Relaxed surfaces of AgSnSe2 (R-3m)

Miller indices refer to the conventional cell with roughly a = 4.0 Å, c = 19.5 Å. A slab's termination, or an adsorbate's site, needn't be the most stable one. Unless it was free, the lattice is the bulk crystal's, which may come from another functional.

A (10-14) slab (3 Ag, 6 Se and 3 Sn atoms), relaxed in RPBE:
12
Lattice="4.1106 0 0 0 8.2132 0 0 0 20.2458" pbc="T T F"
Sn 2.055 2.077 7.101
Se 0 4.419 7.342
Ag 2.055 6.267 7.316
Se 0 0 7.445
Se 2.055 2.196 9.855
Ag 0 0 10.123
Sn 0 4.107 10.123
Se 2.055 6.017 10.391
Se 0 0 12.801
Ag 2.055 1.946 12.929
Se 0 3.794 12.904
Sn 2.055 6.136 13.144

A (10-14) slab with O2H added as an adsorbate (6 Ag, 1 H, 2 O, 12 Se and 6 Sn atoms), relaxed in RPBE with the first 16 atoms held:
27
Lattice="-8.2213 0 0 -4.1106 -8.2132 0 0 0 20.2458" pbc="T T F"
Sn -10.277 -6.136 5.851
Sn -6.166 -6.136 5.851
Se -8.221 -3.794 6.092
Se -4.111 -3.794 6.092
Ag -6.166 -1.946 6.066
Ag -2.055 -1.946 6.066
Se -4.111 0 6.195
Se 0 0 6.195
Se -10.277 -6.017 8.605
Se -6.166 -6.017 8.605
Sn -8.221 -4.107 8.873
Sn -4.111 -4.107 8.873
Ag -4.111 0 8.873
Ag 0 0 8.873
Se -6.166 -2.196 9.141
Se -2.055 -2.196 9.141
Se -8.29 -4.329 11.647
Se -0.101 -0.058 11.579
Se -4.036 -0.046 11.554
Ag -10.263 -6.298 11.72
Ag -6.171 -6.21 11.706
Se -4.012 -4.337 11.664
Sn -6.183 -2.081 11.949
Sn -2.059 -2.09 11.878
O -2.14 -2.257 13.988
O -9.046 -2.038 14.573
H -0.9 -1.106 14.861

A (10-14) slab with O2H added as an adsorbate (6 Ag, 1 H, 2 O, 12 Se and 6 Sn atoms), relaxed in RPBE with the first 16 atoms held:
27
Lattice="-8.2213 0 0 -4.1106 -8.2132 0 0 0 20.2458" pbc="T T F"
Sn -10.277 -6.136 5.851
Sn -6.166 -6.136 5.851
Se -8.221 -3.794 6.092
Se -4.111 -3.794 6.092
Ag -6.166 -1.946 6.066
Ag -2.055 -1.946 6.066
Se -4.111 0 6.195
Se 0 0 6.195
Se -10.277 -6.017 8.605
Se -6.166 -6.017 8.605
Sn -8.221 -4.107 8.873
Sn -4.111 -4.107 8.873
Ag -4.111 0 8.873
Ag 0 0 8.873
Se -6.166 -2.196 9.141
Se -2.055 -2.196 9.141
Se -0.081 -0.059 11.555
Se -4.018 -0.011 11.566
Ag -10.265 -6.284 11.728
Ag -6.159 -6.187 11.726
Se -8.296 -4.304 11.663
Se -4.017 -4.349 11.653
Sn -6.183 -2.074 11.94
Sn -2.046 -2.049 11.88
O -2.116 -2.282 13.987
O -1.897 -1.003 14.642
H -2.816 -0.742 14.852
